Relaxed structures from a DFT study of Si(NCO)4 adsorbed on bare Cu(111)

They can include metastable forms and reference structures, such as a clean host or a free molecule. Learned potentials proposed many of the starting structures, and made any amorphous part.

A slab (4 C, 64 Cu, 4 N, 4 O and 1 Si atoms), relaxed in r2SCAN+rVV10 with the first 32 atoms held:
77
Lattice="10.07 0 0 -5.035 8.7209 0 0 0 27" pbc="T T F"
Cu 0 1.454 5
Cu 2.518 1.454 5
Cu 5.035 1.454 5
Cu 7.553 1.454 5
Cu -1.259 3.634 5
Cu 1.259 3.634 5
Cu 3.776 3.634 5
Cu 6.294 3.634 5
Cu -2.518 5.814 5
Cu 0 5.814 5
Cu 2.518 5.814 5
Cu 5.035 5.814 5
Cu -3.776 7.994 5
Cu -1.259 7.994 5
Cu 1.259 7.994 5
Cu 3.776 7.994 5
Cu 1.259 0.727 7.056
Cu 3.776 0.727 7.056
Cu 6.294 0.727 7.056
Cu 8.811 0.727 7.056
Cu 0 2.907 7.056
Cu 2.518 2.907 7.056
Cu 5.035 2.907 7.056
Cu 7.553 2.907 7.056
Cu -1.259 5.087 7.056
Cu 1.259 5.087 7.056
Cu 3.776 5.087 7.056
Cu 6.294 5.087 7.056
Cu -2.518 7.267 7.056
Cu 0 7.267 7.056
Cu 2.518 7.267 7.056
Cu 5.035 7.267 7.056
Cu 2.48 0.021 9.108
Cu 4.995 0.021 9.096
Cu 7.514 0.024 9.093
Cu 10.034 0.021 9.1
Cu 1.223 2.2 9.097
Cu 3.739 2.202 9.098
Cu 6.258 2.203 9.095
Cu 8.773 2.202 9.095
Cu -0.039 4.38 9.094
Cu 2.48 4.383 9.097
Cu 5 4.382 9.094
Cu 7.516 4.381 9.095
Cu -1.296 6.564 9.099
Cu 1.222 6.562 9.096
Cu 3.739 6.562 9.097
Cu 6.257 6.565 9.098
Cu -0.052 1.485 11.122
Cu 2.471 1.486 11.134
Cu 4.992 1.483 11.121
Cu 7.505 1.482 11.13
Cu -1.307 3.66 11.13
Cu 1.21 3.661 11.12
Cu 3.733 3.668 11.121
Cu 6.249 3.661 11.13
Cu -2.565 5.837 11.122
Cu -0.044 5.835 11.12
Cu 2.47 5.842 11.128
Cu 4.989 5.842 11.12
Cu -3.826 8.021 11.142
Cu -1.303 8.02 11.137
Cu 1.211 8.023 11.12
Cu 3.72 8.022 11.12
N -4.01 8.159 14.133
N 2.693 1.612 14.198
C 3.187 2.707 14.246
O 3.632 3.782 14.24
C -0.587 6.827 14.246
N -1.287 7.802 14.172
O 0.123 5.905 14.261
O 3.728 7.795 14.296
C 4.874 7.989 14.25
Si 2.478 0.032 14.747
N -2.617 8.71 16.433
C 2.853 0.178 17.537
O 3.225 0.339 18.627

A slab (4 C, 64 Cu, 4 N, 4 O and 1 Si atoms), relaxed in r2SCAN+rVV10 with the first 32 atoms held:
77
Lattice="10.07 0 0 -5.035 8.7209 0 0 0 27" pbc="T T F"
Cu 0 1.454 5
Cu 2.518 1.454 5
Cu 5.035 1.454 5
Cu 7.553 1.454 5
Cu -1.259 3.634 5
Cu 1.259 3.634 5
Cu 3.776 3.634 5
Cu 6.294 3.634 5
Cu -2.518 5.814 5
Cu 0 5.814 5
Cu 2.518 5.814 5
Cu 5.035 5.814 5
Cu -3.776 7.994 5
Cu -1.259 7.994 5
Cu 1.259 7.994 5
Cu 3.776 7.994 5
Cu 1.259 0.727 7.056
Cu 3.776 0.727 7.056
Cu 6.294 0.727 7.056
Cu 8.811 0.727 7.056
Cu 0 2.907 7.056
Cu 2.518 2.907 7.056
Cu 5.035 2.907 7.056
Cu 7.553 2.907 7.056
Cu -1.259 5.087 7.056
Cu 1.259 5.087 7.056
Cu 3.776 5.087 7.056
Cu 6.294 5.087 7.056
Cu -2.518 7.267 7.056
Cu 0 7.267 7.056
Cu 2.518 7.267 7.056
Cu 5.035 7.267 7.056
Cu 2.487 0.006 9.087
Cu 5.007 0.018 9.082
Cu 7.523 0.02 9.09
Cu 10.04 0.009 9.101
Cu 1.22 2.191 9.088
Cu 3.743 2.21 9.111
Cu 6.26 2.221 9.122
Cu 8.774 2.202 9.103
Cu -0.047 4.386 9.081
Cu 2.493 4.371 9.109
Cu 4.989 4.375 9.132
Cu 7.504 4.388 9.105
Cu 3.769 6.544 9.127
Cu 6.26 6.542 9.117
Cu -1.291 6.564 9.078
Cu 1.228 6.564 9.085
Cu 2.444 1.445 11.101
Cu -0.054 1.466 11.131
Cu 4.985 1.451 11.109
Cu 7.513 1.465 11.133
Cu 1.167 3.645 11.089
Cu -1.303 3.66 11.116
Cu -0.008 5.844 11.113
Cu 2.453 5.845 11.109
Cu -2.45 5.904 11.141
Cu -3.812 8.019 11.125
Cu -1.276 8.047 11.116
Cu 1.22 8.022 11.124
Cu 3.729 8.017 11.128
Cu 3.649 3.606 11.201
Cu 6.221 3.614 11.174
Cu 4.957 5.833 11.211
N 5.856 4.846 12.777
C -3.019 5.522 12.961
N 3.561 3.64 13.498
C 2.485 3.358 13.998
O -2.495 5.763 14.022
Si 5.088 4.142 14.148
O 7.522 1.115 14.187
C 6.73 1.939 14.416
O 1.43 3.078 14.385
N 5.901 2.761 14.709
N 4.785 5.184 15.437
C 5.271 6.111 16.042
O 5.665 7.003 16.668

A slab (4 C, 64 Cu, 4 N, 4 O and 1 Si atoms), relaxed in r2SCAN+rVV10 with the first 32 atoms held:
77
Lattice="10.07 0 0 -5.035 8.7209 0 0 0 27" pbc="T T F"
Cu 0 1.454 5
Cu 2.518 1.454 5
Cu 5.035 1.454 5
Cu 7.553 1.454 5
Cu -1.259 3.634 5
Cu 1.259 3.634 5
Cu 3.776 3.634 5
Cu 6.294 3.634 5
Cu -2.518 5.814 5
Cu 0 5.814 5
Cu 2.518 5.814 5
Cu 5.035 5.814 5
Cu -3.776 7.994 5
Cu -1.259 7.994 5
Cu 1.259 7.994 5
Cu 3.776 7.994 5
Cu 1.259 0.727 7.056
Cu 3.776 0.727 7.056
Cu 6.294 0.727 7.056
Cu 8.811 0.727 7.056
Cu 0 2.907 7.056
Cu 2.518 2.907 7.056
Cu 5.035 2.907 7.056
Cu 7.553 2.907 7.056
Cu -1.259 5.087 7.056
Cu 1.259 5.087 7.056
Cu 3.776 5.087 7.056
Cu 6.294 5.087 7.056
Cu -2.518 7.267 7.056
Cu 0 7.267 7.056
Cu 2.518 7.267 7.056
Cu 5.035 7.267 7.056
Cu 2.478 0.021 9.092
Cu 4.997 0.022 9.095
Cu 7.515 0.022 9.096
Cu 10.032 0.019 9.094
Cu 1.22 2.203 9.099
Cu 3.74 2.2 9.094
Cu 6.256 2.201 9.097
Cu 8.772 2.2 9.095
Cu -0.037 4.383 9.106
Cu 2.477 4.381 9.102
Cu 4.998 4.381 9.097
Cu 7.513 4.38 9.094
Cu -1.294 6.561 9.098
Cu 1.219 6.561 9.103
Cu 3.738 6.56 9.098
Cu 6.256 6.562 9.094
Cu -0.054 1.473 11.116
Cu 2.471 1.48 11.119
Cu 4.987 1.481 11.131
Cu 7.502 1.48 11.132
Cu -1.314 3.657 11.121
Cu 1.21 3.657 11.142
Cu 3.732 3.656 11.121
Cu 6.246 3.658 11.13
Cu -2.567 5.838 11.116
Cu -0.051 5.844 11.144
Cu 2.471 5.84 11.132
Cu 4.992 5.839 11.125
Cu -3.825 8.02 11.125
Cu -1.311 8.029 11.116
Cu 1.21 8.027 11.124
Cu 3.725 8.02 11.123
N 0.982 3.515 14.125
N -0.087 6.043 14.098
C 0.556 2.394 14.243
O 4.985 5.831 14.23
C -0.913 6.909 14.236
O 0.174 1.297 14.29
N 2.623 5.719 14.259
C 3.825 5.751 14.265
O -1.726 7.737 14.3
Si 1.14 5.078 14.739
N 1.023 5.024 16.421
C 1.19 5.418 17.544
O 1.325 5.753 18.649

A slab (4 C, 64 Cu, 4 N, 4 O and 1 Si atoms), relaxed in r2SCAN+rVV10 with the first 32 atoms held:
77
Lattice="10.07 0 0 -5.035 8.7209 0 0 0 27" pbc="T T F"
Cu 0 1.454 5
Cu 2.518 1.454 5
Cu 5.035 1.454 5
Cu 7.553 1.454 5
Cu -1.259 3.634 5
Cu 1.259 3.634 5
Cu 3.776 3.634 5
Cu 6.294 3.634 5
Cu -2.518 5.814 5
Cu 0 5.814 5
Cu 2.518 5.814 5
Cu 5.035 5.814 5
Cu -3.776 7.994 5
Cu -1.259 7.994 5
Cu 1.259 7.994 5
Cu 3.776 7.994 5
Cu 1.259 0.727 7.056
Cu 3.776 0.727 7.056
Cu 6.294 0.727 7.056
Cu 8.811 0.727 7.056
Cu 0 2.907 7.056
Cu 2.518 2.907 7.056
Cu 5.035 2.907 7.056
Cu 7.553 2.907 7.056
Cu -1.259 5.087 7.056
Cu 1.259 5.087 7.056
Cu 3.776 5.087 7.056
Cu 6.294 5.087 7.056
Cu -2.518 7.267 7.056
Cu 0 7.267 7.056
Cu 2.518 7.267 7.056
Cu 5.035 7.267 7.056
Cu 2.481 0.018 9.092
Cu 4.998 0.022 9.094
Cu 7.516 0.022 9.097
Cu 10.034 0.021 9.094
Cu 1.223 2.204 9.098
Cu 3.741 2.201 9.094
Cu 6.257 2.201 9.097
Cu 8.773 2.201 9.095
Cu -0.035 4.382 9.106
Cu 2.479 4.381 9.103
Cu 5 4.381 9.094
Cu 7.515 4.381 9.095
Cu -1.294 6.559 9.099
Cu 1.221 6.561 9.102
Cu 3.739 6.562 9.098
Cu 6.256 6.562 9.094
Cu -0.049 1.481 11.117
Cu 2.477 1.472 11.113
Cu 4.99 1.479 11.131
Cu 7.504 1.482 11.131
Cu -1.311 3.657 11.123
Cu 1.215 3.657 11.145
Cu 3.737 3.657 11.122
Cu 6.247 3.659 11.131
Cu -2.571 5.839 11.121
Cu -0.048 5.841 11.141
Cu 2.474 5.843 11.131
Cu 4.989 5.839 11.12
Cu -3.822 8.02 11.125
Cu -1.303 8.021 11.12
Cu 1.211 8.026 11.122
Cu 3.732 8.027 11.123
N 1.453 3.511 14.074
C 1.805 2.368 14.219
N -0.195 5.707 14.167
N 2.535 6.019 14.238
O 3.812 8.01 14.22
O 2.13 1.253 14.289
C -1.383 5.869 14.268
O -2.53 6.063 14.302
C 3.163 7.044 14.251
Si 1.249 5.051 14.739
N 1.188 4.956 16.423
C 1.669 4.879 17.521
O 2.081 4.806 18.606

The free adsorbate (4 C, 4 N, 4 O and 1 Si atoms), relaxed in r2SCAN+rVV10:
13
pbc="F F F"
Si -0.072 0.007 -0.208
O 2.476 -2.922 -1.004
C 1.828 -1.967 -0.867
N 1.197 -0.951 -0.76
O -3.811 -1.143 -0.794
C -2.685 -0.851 -0.789
N -1.519 -0.571 -0.841
O 1.109 3.736 -0.924
C 0.663 2.666 -0.825
N 0.167 1.576 -0.761
O 0.567 0.3 3.701
C 0.236 0.149 2.597
N -0.156 -0.028 1.476

A slab (4 C, 64 Cu, 4 N, 4 O and 1 Si atoms), relaxed in rev-vdW-DF2 with the first 32 atoms held:
77
Lattice="10.204 0 0 -5.102 8.8369 0 0 0 27.3591" pbc="T T F"
Cu 0 1.473 5.066
Cu 2.551 1.473 5.066
Cu 5.102 1.473 5.066
Cu 7.653 1.473 5.066
Cu -1.276 3.682 5.066
Cu 1.276 3.682 5.066
Cu 3.826 3.682 5.066
Cu 6.378 3.682 5.066
Cu -2.551 5.891 5.066
Cu 0 5.891 5.066
Cu 2.551 5.891 5.066
Cu 5.102 5.891 5.066
Cu -3.826 8.1 5.066
Cu -1.276 8.1 5.066
Cu 1.276 8.1 5.066
Cu 3.826 8.1 5.066
Cu 1.276 0.737 7.15
Cu 3.826 0.737 7.15
Cu 6.378 0.737 7.15
Cu 8.928 0.737 7.15
Cu 0 2.946 7.15
Cu 2.551 2.946 7.15
Cu 5.102 2.946 7.15
Cu 7.653 2.946 7.15
Cu -1.276 5.155 7.15
Cu 1.276 5.155 7.15
Cu 3.826 5.155 7.15
Cu 6.378 5.155 7.15
Cu -2.551 7.364 7.15
Cu 0 7.364 7.15
Cu 2.552 7.364 7.15
Cu 5.102 7.364 7.15
Cu 2.517 0.019 9.221
Cu 5.066 0.019 9.216
Cu 7.617 0.021 9.213
Cu 10.17 0.02 9.216
Cu 1.242 2.228 9.215
Cu 3.792 2.229 9.215
Cu 6.344 2.23 9.215
Cu 8.893 2.229 9.216
Cu -0.035 4.436 9.214
Cu 2.516 4.439 9.216
Cu 5.07 4.438 9.214
Cu 7.619 4.437 9.216
Cu -1.31 6.648 9.217
Cu 1.242 6.647 9.216
Cu 3.792 6.646 9.216
Cu 6.344 6.649 9.216
Cu -0.044 1.499 11.272
Cu 2.51 1.5 11.277
Cu 5.062 1.497 11.272
Cu 7.61 1.497 11.279
Cu -1.318 3.706 11.28
Cu 1.234 3.705 11.274
Cu 3.787 3.71 11.269
Cu 6.337 3.706 11.28
Cu -2.593 5.913 11.273
Cu -0.04 5.911 11.27
Cu 2.509 5.915 11.278
Cu 5.061 5.917 11.273
Cu -3.871 8.125 11.281
Cu -1.317 8.124 11.283
Cu 1.232 8.125 11.274
Cu 3.778 8.125 11.267
N 2.777 1.627 14.537
N -1.451 7.847 14.474
N -4.145 8.411 14.469
C 3.349 2.691 14.587
O 3.871 3.741 14.583
O 0.016 5.979 14.635
C -0.717 6.893 14.591
O 3.718 8.002 14.617
C 4.871 8.211 14.579
Si 2.462 0.053 15.079
N -2.642 8.815 16.774
C 2.344 0.439 17.886
O 2.244 0.835 18.984

A slab (4 C, 64 Cu, 4 N, 4 O and 1 Si atoms), relaxed in vdW-DF2 with the first 32 atoms held:
77
Lattice="10.6168 0 0 -5.3084 9.1944 0 0 0 28.4661" pbc="T T F"
Cu 0 1.533 5.271
Cu 2.655 1.533 5.271
Cu 5.308 1.533 5.271
Cu 7.963 1.533 5.271
Cu -1.327 3.831 5.271
Cu 1.327 3.831 5.271
Cu 3.981 3.831 5.271
Cu 6.636 3.831 5.271
Cu -2.655 6.13 5.271
Cu 0 6.13 5.271
Cu 2.655 6.13 5.271
Cu 5.308 6.13 5.271
Cu -3.981 8.428 5.271
Cu -1.327 8.428 5.271
Cu 1.327 8.428 5.271
Cu 3.981 8.428 5.271
Cu 1.327 0.766 7.439
Cu 3.981 0.766 7.439
Cu 6.636 0.766 7.439
Cu 9.289 0.766 7.439
Cu 0 3.065 7.439
Cu 2.655 3.065 7.439
Cu 5.308 3.065 7.439
Cu 7.963 3.065 7.439
Cu -1.327 5.363 7.439
Cu 1.327 5.363 7.439
Cu 3.981 5.363 7.439
Cu 6.636 5.363 7.439
Cu -2.655 7.662 7.439
Cu 0 7.662 7.439
Cu 2.655 7.662 7.439
Cu 5.308 7.662 7.439
Cu 2.632 0.013 9.584
Cu 5.287 0.013 9.584
Cu 7.94 0.015 9.589
Cu 10.593 0.014 9.588
Cu 1.305 2.313 9.584
Cu 3.96 2.314 9.587
Cu 6.614 2.313 9.588
Cu 9.266 2.313 9.588
Cu -0.023 4.61 9.59
Cu 2.632 4.612 9.59
Cu 5.287 4.611 9.589
Cu 7.941 4.61 9.588
Cu -1.349 6.908 9.587
Cu 1.305 6.909 9.59
Cu 3.959 6.909 9.59
Cu 6.613 6.909 9.585
Cu -0.021 1.549 11.736
Cu 2.632 1.547 11.734
Cu 5.288 1.545 11.736
Cu 7.94 1.548 11.745
Cu -1.35 3.844 11.746
Cu 1.306 3.842 11.742
Cu 3.961 3.847 11.74
Cu 6.615 3.845 11.745
Cu -2.677 6.143 11.738
Cu -0.021 6.141 11.742
Cu 2.632 6.144 11.744
Cu 5.289 6.146 11.741
Cu -4.001 8.442 11.735
Cu -1.349 8.444 11.735
Cu 1.302 8.443 11.741
Cu 3.957 8.443 11.741
O 4.173 3.712 15.071
O -0.184 6.198 15.119
O 4.087 8.67 15.116
C 3.627 2.683 15.241
C -0.829 7.174 15.245
C 5.255 8.757 15.23
N -1.458 8.2 15.324
N -4.158 8.809 15.291
N 3.028 1.646 15.379
Si 2.664 0.074 15.91
N 2.608 0.011 17.61
C 2.922 0.253 18.75
O 3.188 0.455 19.877

The free adsorbate (4 C, 4 N, 4 O and 1 Si atoms), relaxed in rev-vdW-DF2:
13
pbc="F F F"
Si -0.08 -0.09 0.006
O 3.673 1.214 0.265
C 2.641 0.67 0.159
N 1.607 0.057 0.039
O -2.525 3.049 0.14
C -1.684 2.234 0.171
N -0.778 1.437 0.226
O -0.461 -2.338 3.279
C -0.502 -1.733 2.276
N -0.596 -1.132 1.233
O -0.308 -1.502 -3.712
C -0.411 -1.122 -2.608
N -0.576 -0.744 -1.473

The free adsorbate (4 C, 4 N, 4 O and 1 Si atoms), relaxed in vdW-DF2:
13
pbc="F F F"
Si -0.081 -0.077 0.013
O 3.691 1.233 0.261
C 2.651 0.695 0.165
N 1.612 0.088 0.057
O -2.514 3.099 0.125
C -1.688 2.264 0.165
N -0.8 1.448 0.231
O -0.464 -2.406 3.249
C -0.501 -1.767 2.264
N -0.594 -1.129 1.243
O -0.331 -1.561 -3.698
C -0.417 -1.15 -2.601
N -0.564 -0.737 -1.476
